Relaxed structures from a DFT study of the asymmetric 73° grain boundary (-1 0 4)/(2 0 1) in D022 Al3Ti

They can include metastable forms and reference structures, such as a clean host or a free molecule. Learned potentials proposed many of the starting structures, and made any amorphous part.

A form of the boundary (204 Al and 68 Ti atoms), relaxed in r2SCAN:
272
Lattice="7.6493 0 -0.0024 0 17.5381 0.0053 0.0098 3.2315 32.1406" pbc="T T T"
Ti 1.912 0.002 0
Al 1.912 8.768 -0.001
Al 5.737 8.77 0.004
Ti 5.737 17.536 0.003
Al -0.001 4.395 0.074
Al 3.825 4.395 0.075
Al 1.912 11.47 0.874
Al 5.737 11.472 0.878
Al 0.004 15.863 0.891
Al 3.821 15.864 0.889
Al 1.912 2.731 0.975
Al 5.736 2.73 0.974
Ti 0.001 7.1 0.994
Ti 3.823 7.1 0.994
Ti 1.912 14.207 1.801
Ti 5.736 14.205 1.789
Al 3.827 1.053 1.873
Al 7.646 1.052 1.873
Al 3.825 9.784 1.882
Al 7.649 9.784 1.88
Al 1.912 5.447 1.96
Al 5.737 5.448 1.96
Al 0.009 12.498 2.661
Al 3.815 12.499 2.661
Al 5.736 16.915 2.75
Al 1.912 16.918 2.772
Ti 3.824 3.781 2.863
Ti 7.649 3.781 2.861
Al 1.912 8.128 2.86
Al 5.737 8.135 2.866
Al 1.912 2.087 3.711
Al 5.737 2.099 3.738
Ti 1.912 10.833 3.688
Ti 5.736 10.846 3.725
Al 0.015 15.232 3.652
Al 3.809 15.232 3.651
Al 3.824 6.469 3.891
Al 7.649 6.469 3.889
Al 5.736 13.588 4.463
Al 1.911 13.595 4.574
Ti 3.825 17.933 4.624
Ti 7.648 17.932 4.621
Al 1.912 4.811 4.796
Al 5.737 4.811 4.8
Al 0.027 9.116 4.766
Al 3.797 9.116 4.766
Al 0.075 11.874 5.332
Al 3.747 11.875 5.332
Al 5.736 16.197 5.441
Al 0.003 3.153 5.637
Al 3.821 3.153 5.635
Al 1.912 16.208 5.58
Ti 1.911 7.486 5.871
Ti 5.736 7.471 5.86
Al 5.736 10.053 6.341
Al 1.912 1.42 6.376
Al 5.736 1.425 6.429
Al 1.91 10.106 6.511
Ti 3.855 14.524 6.527
Ti 7.615 14.524 6.523
Al 0.003 5.881 6.88
Al 3.82 5.881 6.878
Al 5.736 12.7 6.89
Al 3.857 17.194 7.259
Al 7.616 17.195 7.256
Ti 1.912 4.054 7.597
Ti 5.736 4.056 7.599
Al 0.491 12.035 7.866
Al 3.333 12.03 7.866
Al 5.737 15.698 8.163
Al 3.834 2.141 8.263
Al 7.639 2.141 8.261
Ti 3.872 8.813 8.254
Ti 7.606 8.812 8.255
Al 1.912 6.699 8.744
Al 5.736 6.661 8.748
Al 5.738 10.839 8.71
Al 1.912 17.677 8.829
Al 0.331 15.31 9.19
Al 3.494 15.312 9.189
Al 3.825 4.635 9.44
Al 7.648 4.635 9.438
Ti 5.739 13.37 9.515
Ti 1.913 13.302 9.75
Al 1.912 2.521 10.077
Al 5.737 2.487 10.053
Al 0.155 11.179 10.213
Al 3.672 11.179 10.214
Al 1.913 9.04 10.334
Al 5.737 8.925 10.44
Ti 3.862 17.918 10.505
Ti 7.612 17.918 10.503
Al 0.012 7.05 10.783
Al 3.813 7.05 10.784
Al 5.738 15.805 10.912
Al 1.912 15.866 11.128
Ti 1.912 4.997 11.321
Ti 5.737 4.995 11.323
Al 3.857 13.729 11.486
Al 7.618 13.73 11.487
Al 3.832 2.902 11.863
Al 7.642 2.902 11.861
Al 5.738 11.595 11.851
Al 1.913 11.651 12.031
Ti 0.003 9.522 12.335
Ti 3.822 9.522 12.335
Al 5.737 18.326 12.343
Al 1.912 18.356 12.364
Al 1.912 7.472 12.727
Al 5.737 7.451 12.752
Al 3.869 16.247 12.861
Al 7.606 16.247 12.859
Al 3.823 5.387 13.213
Al 7.65 5.387 13.21
Ti 1.912 14.147 13.321
Ti 5.737 14.15 13.326
Al 1.912 3.305 13.724
Al 5.737 3.302 13.725
Al 3.864 12.051 13.791
Al 7.611 12.051 13.792
Al 1.912 9.939 14.21
Al 5.737 9.946 14.204
Ti 3.831 18.75 14.208
Ti 7.643 18.75 14.206
Al 3.826 7.88 14.634
Al 7.648 7.88 14.631
Al 1.913 16.656 14.685
Al 5.737 16.658 14.722
Ti 1.912 5.797 15.091
Ti 5.736 5.798 15.098
Al 3.827 14.565 15.186
Al 7.647 14.566 15.184
Al 3.83 3.716 15.579
Al 7.644 3.716 15.576
Al 1.912 12.471 15.625
Al 5.736 12.481 15.646
Al 5.737 1.625 16.07
Ti 3.825 10.39 16.073
Ti 7.649 10.39 16.073
Al 1.922 19.145 16.074
Al 1.923 8.289 16.498
Al 5.747 8.298 16.519
Al 0.015 17.054 16.567
Al 3.829 17.054 16.565
Al 0.012 6.204 16.96
Al 3.832 6.205 16.957
Ti 1.923 14.972 17.045
Ti 5.747 14.973 17.053
Al 1.922 4.111 17.422
Al 5.747 4.113 17.458
Al 0.011 12.889 17.512
Al 3.833 12.889 17.509
Ti 0.016 2.019 17.938
Ti 3.828 2.019 17.936
Al 1.922 10.823 17.94
Al 5.747 10.83 17.933
Al 0.048 8.718 18.352
Al 3.795 8.719 18.353
Al 1.922 17.467 18.418
Al 5.747 17.464 18.419
Ti 1.922 6.619 18.817
Ti 5.747 6.623 18.822
Al 0.009 15.383 18.933
Al 3.836 15.382 18.931
Al 0.053 4.522 19.285
Al 3.791 4.522 19.283
Al 1.922 13.318 19.392
Al 5.747 13.297 19.417
Al 1.922 2.444 19.801
Al 5.747 2.414 19.78
Ti 0.007 11.248 19.811
Ti 3.837 11.248 19.808
Al 5.747 9.119 20.113
Al 1.921 9.174 20.292
Al 0.017 17.868 20.282
Al 3.827 17.868 20.28
Al 0.041 7.04 20.657
Al 3.802 7.04 20.657
Ti 1.923 15.774 20.82
Ti 5.747 15.773 20.822
Al 5.747 4.904 21.016
Al 1.921 4.964 21.231
Al 3.846 13.72 21.359
Al 7.647 13.72 21.36
Ti 0.047 2.852 21.641
Ti 3.797 2.852 21.639
Al 1.922 11.845 21.703
Al 5.746 11.729 21.81
Al 3.987 9.591 21.929
Al 7.505 9.591 21.931
Al 5.747 18.249 22.066
Al 1.922 18.283 22.091
Ti 5.746 7.467 22.393
Ti 1.92 7.4 22.629
Al 0.011 16.135 22.706
Al 3.834 16.135 22.704
Al 4.165 5.458 22.955
Al 7.328 5.46 22.954
Al 5.747 3.093 23.314
Al 1.921 9.931 23.433
Al 1.923 14.108 23.395
Al 5.747 14.07 23.399
Ti 0.053 11.957 23.889
Ti 3.788 11.957 23.89
Al 0.02 18.628 23.883
Al 3.825 18.629 23.88
Al 1.922 5.071 23.98
Al 4.326 8.74 24.277
Al 7.168 8.734 24.277
Ti 1.923 16.714 24.545
Ti 5.747 16.716 24.547
Al 0.043 3.575 24.888
Al 3.802 3.575 24.885
Al 1.923 8.07 25.253
Al 3.839 14.889 25.265
Al 7.656 14.889 25.263
Ti 0.044 6.245 25.62
Ti 3.804 6.246 25.616
Al 5.749 10.663 25.632
Al 1.923 19.345 25.714
Al 1.924 10.716 25.802
Al 5.747 19.349 25.767
Ti 1.923 13.299 26.284
Ti 5.748 13.284 26.273
Al 3.838 17.617 26.509
Al 7.656 17.617 26.506
Al 5.747 4.561 26.564
Al 1.923 4.573 26.703
Al 3.912 8.895 26.811
Al 7.584 8.895 26.812
Al 1.922 15.958 27.343
Al 5.747 15.959 27.347
Al 3.862 11.653 27.377
Al 7.633 11.653 27.377
Ti 0.011 2.837 27.523
Ti 3.834 2.837 27.52
Al 5.748 7.175 27.57
Al 1.923 7.181 27.681
Al 0.01 14.301 28.255
Al 3.836 14.301 28.252
Ti 1.923 9.924 28.419
Al 1.922 18.67 28.405
Al 5.747 18.682 28.433
Al 3.85 5.538 28.492
Al 7.644 5.538 28.492
Ti 5.747 9.936 28.456
Al 1.922 12.635 29.278
Al 5.747 12.642 29.284
Ti 0.01 16.989 29.283
Ti 3.835 16.988 29.281
Al 1.923 3.854 29.394
Al 5.747 3.852 29.372
Al 3.844 8.271 29.483
Al 7.651 8.271 29.483
Al 1.922 15.322 30.184
Al 5.747 15.322 30.184
Ti 5.747 6.562 30.343
Al 0.01 10.986 30.263
Al 3.834 10.985 30.261
Al 0.013 19.717 30.27
Al 3.832 19.717 30.27
Ti 1.923 6.565 30.354
Ti 3.836 13.669 31.15
Ti 0.009 13.669 31.152
Al 1.923 18.039 31.169
Al 5.747 18.038 31.169
Al 3.838 4.906 31.255
Al 7.656 4.906 31.252
Al 1.922 9.298 31.266
Al 5.747 9.3 31.27
Al 0.01 16.375 32.071
Al 3.834 16.375 32.069

A form of the boundary (210 Al and 70 Ti atoms), relaxed in r2SCAN:
280
Lattice="7.6493 0 -0.004 0 17.5381 0.0055 -1.9385 7.9303 33.1088" pbc="T T T"
Al 0 0 0
Al 3.825 0 0
Ti 0 8.769 0
Ti 3.825 8.769 0
Al 1.917 13.163 0.077
Al 5.738 13.164 0.078
Al -0.004 2.703 0.869
Al 3.823 2.702 0.866
Al 1.912 7.094 0.884
Al 5.735 7.097 0.883
Al 0.004 11.5 0.978
Al 3.826 11.497 0.978
Ti 1.911 15.869 0.993
Ti 5.741 15.87 0.992
Ti -0.006 5.436 1.781
Ti 3.824 5.437 1.786
Al 1.91 1.016 1.876
Al 5.736 1.016 1.877
Al 1.909 9.82 1.875
Al 5.745 9.822 1.873
Al 0.002 14.214 1.964
Al 3.827 14.217 1.958
Al 1.915 3.731 2.651
Al 5.726 3.734 2.656
Al -0.003 8.143 2.76
Al 3.827 8.147 2.763
Ti 1.921 12.551 2.869
Ti 5.737 12.551 2.87
Al -0.001 16.905 2.861
Al 3.825 16.897 2.856
Al 1.917 6.465 3.641
Ti -0.008 2.076 3.713
Ti 3.824 2.069 3.682
Al 5.726 6.46 3.657
Al 0.008 10.87 3.728
Al 3.829 10.851 3.724
Al 1.913 15.242 3.888
Al 5.74 15.24 3.891
Al 0.001 4.826 4.466
Al 3.814 4.814 4.551
Ti 1.91 9.163 4.63
Ti 5.752 9.16 4.617
Al 0.012 13.577 4.806
Al 3.823 13.593 4.801
Al 1.933 17.889 4.755
Al 5.708 17.891 4.756
Al 1.968 3.097 5.321
Al 5.666 3.118 5.328
Al 3.823 7.419 5.524
Al -0.008 7.457 5.517
Al 1.935 11.905 5.644
Al 5.735 11.915 5.611
Ti -0.003 16.246 5.856
Ti 3.822 16.265 5.855
Al -0.01 18.832 6.335
Ti 1.871 5.748 6.411
Al 0.003 10.201 6.402
Al 3.869 10.165 6.421
Al 3.816 18.878 6.498
Ti 5.738 5.753 6.616
Al 0.006 3.952 6.918
Al 1.921 14.663 6.883
Al 5.725 14.667 6.883
Al 5.733 8.398 7.272
Al 1.971 8.539 7.298
Ti 0.004 12.838 7.61
Ti 3.834 12.815 7.625
Al 2.434 3.296 7.848
Al 5.27 3.181 7.871
Al 5.772 10.997 8.213
Al 3.356 6.709 8.29
Al 0.308 6.861 8.273
Al 1.932 10.948 8.281
Ti 1.863 17.611 8.264
Ti 5.768 17.61 8.265
Al -0.013 15.477 8.749
Al 3.818 15.52 8.746
Al 0.005 19.608 8.708
Ti 4.027 9.208 9.171
Al 5.64 6.595 9.356
Al 1.906 13.506 9.452
Al 5.729 13.484 9.453
Ti -0.122 4.574 9.564
Ti 3.878 4.565 9.71
Al 6.746 9.03 9.782
Al 0.077 11.463 10.064
Al 3.751 11.548 10.137
Al 2.056 19.976 10.204
Al 5.599 19.958 10.24
Al 3.814 17.857 10.348
Ti 1.761 9.232 10.523
Al -0.018 17.728 10.464
Al 1.909 15.871 10.807
Al 5.71 15.868 10.81
Al 0.182 6.927 11.003
Al 3.54 7.046 10.969
Ti -0.036 13.823 11.366
Ti 3.816 13.845 11.367
Al 1.873 4.896 11.465
Al 5.734 4.96 11.53
Al 5.736 11.772 11.929
Al -0.018 20.373 11.881
Al 3.817 2.903 12.031
Al 1.863 11.762 11.95
Al 3.918 9.593 12.169
Al -0.111 9.605 12.365
Ti 1.904 18.325 12.355
Ti 5.715 18.326 12.368
Al 5.719 7.502 12.813
Al -0.024 16.265 12.795
Al 3.811 16.284 12.765
Al 1.866 7.546 12.908
Ti -0.025 5.423 13.323
Ti 3.796 5.445 13.29
Al 1.89 14.224 13.26
Al 5.717 14.22 13.276
Al 3.806 12.123 13.746
Al 1.86 3.322 13.788
Al 5.753 3.314 13.808
Al -0.025 12.137 13.776
Ti 1.906 10.034 14.16
Ti 5.697 10.042 14.215
Al 3.805 18.747 14.24
Al -0.015 18.751 14.228
Al -0.05 7.952 14.699
Al 3.818 7.963 14.67
Al 1.901 16.691 14.683
Al 5.711 16.693 14.689
Al 1.891 5.849 15.167
Al 5.708 5.868 15.16
Ti -0.018 14.623 15.157
Ti 3.801 14.623 15.153
Al -0.018 3.759 15.641
Al 3.799 3.751 15.611
Al 1.897 12.546 15.616
Al 5.709 12.543 15.615
Al -0.018 10.449 16.07
Al 3.796 10.449 16.069
Ti 1.892 19.205 16.09
Ti 5.719 19.201 16.09
Al 1.91 8.358 16.541
Al 5.722 8.362 16.559
Al -0.012 17.107 16.551
Al 3.8 17.111 16.569
Ti -0.008 6.267 17.02
Ti 3.819 6.263 17.021
Al 1.915 15.019 17.042
Al 5.729 15.02 17.04
Al 0.002 12.925 17.495
Al 3.814 12.922 17.495
Al 1.912 21.718 17.5
Al 5.728 21.71 17.469
Al 0.003 19.601 17.95
Al 3.82 19.62 17.943
Ti 1.91 10.845 17.958
Ti 5.729 10.845 17.954
Al -0.001 8.775 18.421
Al 3.81 8.777 18.427
Al 1.893 17.505 18.44
Al 5.761 17.516 18.411
Al 1.906 6.722 18.871
Al 5.726 6.718 18.882
Ti 0.013 15.426 18.896
Ti 3.805 15.434 18.95
Al 5.735 13.331 19.334
Al 3.851 22.147 19.323
Al -0.042 22.154 19.303
Al 1.905 13.346 19.365
Al -0.006 11.248 19.835
Ti 1.915 20.023 19.82
Ti 5.735 20.045 19.787
Al 3.821 11.245 19.851
Al 3.845 17.923 20.203
Al 1.9 9.184 20.345
Al 5.735 9.203 20.315
Al -0.008 17.966 20.298
Ti -0.004 7.143 20.743
Al 5.822 15.864 20.745
Ti 3.807 7.143 20.755
Al 1.793 15.875 20.941
Al 1.894 22.566 21.079
Al 5.729 5.096 21.229
Al -0.025 13.697 21.181
Al 3.848 13.707 21.16
Al -0.023 20.508 21.58
Al 3.838 20.572 21.646
Ti 1.895 11.623 21.744
Ti 5.747 11.645 21.744
Al 2.171 18.422 22.142
Al 5.529 18.541 22.107
Al 0.001 9.6 22.3
Al 3.802 9.598 22.303
Al 5.728 7.74 22.647
Ti 3.95 16.236 22.587
Al 1.897 7.611 22.763
Al 0.112 5.511 22.87
Al 3.655 5.493 22.906
Al 1.96 13.921 22.974
Al 5.634 14.005 23.047
Al -1.035 16.438 23.329
Ti 1.833 20.904 23.4
Ti 5.833 20.894 23.546
Al -0.018 11.985 23.657
Al 3.805 11.962 23.658
Al 0.07 18.874 23.755
Ti 1.684 16.261 23.939
Al 5.706 5.86 24.403
Al 1.892 9.948 24.364
Al 5.723 9.992 24.361
Ti -0.057 7.858 24.845
Ti 3.848 7.857 24.846
Al 3.779 14.52 24.83
Al 5.403 18.608 24.837
Al 2.355 18.759 24.82
Al -0.061 14.471 24.898
Al 0.441 22.288 25.24
Al 3.277 22.172 25.262
Ti 5.707 12.631 25.5
Ti 1.877 12.654 25.485
Al 3.74 16.929 25.813
Al -0.022 17.071 25.838
Al -0.014 10.802 26.228
Al 3.79 10.806 26.228
Al 5.704 21.517 26.193
Ti -0.027 19.715 26.494
Al 1.895 6.591 26.613
Al 1.842 15.303 26.689
Al 5.708 15.268 26.708
Ti 3.84 19.72 26.7
Al 5.721 6.636 26.775
Ti 1.889 9.203 27.256
Ti 5.714 9.223 27.254
Al -0.025 13.553 27.499
Al 3.776 13.564 27.467
Al 1.888 18.049 27.587
Al 5.719 18.012 27.594
Al 0.044 22.35 27.782
Al 3.743 22.371 27.79
Al 1.888 11.876 28.309
Al 5.699 11.892 28.304
Al 0.003 7.578 28.355
Al 3.778 7.579 28.355
Ti -0.041 16.308 28.493
Ti 3.801 16.305 28.481
Al 5.71 20.642 28.644
Al 1.897 20.654 28.559
Al -0.03 10.229 29.219
Al 3.798 10.227 29.223
Al 1.882 14.618 29.386
Al 5.703 14.599 29.382
Ti 1.887 23.4 29.428
Ti 5.719 23.392 29.397
Al -0.016 19.009 29.453
Al 3.794 19.003 29.469
Al 5.712 8.563 30.249
Ti -0.026 12.918 30.24
Ti 3.79 12.918 30.241
Al 1.886 8.572 30.254
Al 1.884 17.322 30.348
Al 5.714 17.325 30.35
Al -0.015 21.735 30.455
Al 3.796 21.738 30.46
Al 5.708 11.254 31.147
Al 1.884 11.252 31.152
Al -0.034 15.647 31.237
Al 3.802 15.648 31.235
Al -0.026 24.452 31.234
Al 3.801 24.452 31.234
Ti 1.886 20.032 31.325
Ti 5.717 20.032 31.329
Ti -0.03 9.598 32.118
Ti 3.8 9.6 32.118
Al 1.885 13.971 32.132
Al 5.707 13.969 32.132
Al -0.024 18.372 32.227
Al 3.799 18.374 32.226
Al 1.888 22.766 32.244
Al 5.714 22.765 32.241
Al -0.027 12.304 33.032
Al 3.794 12.305 33.033
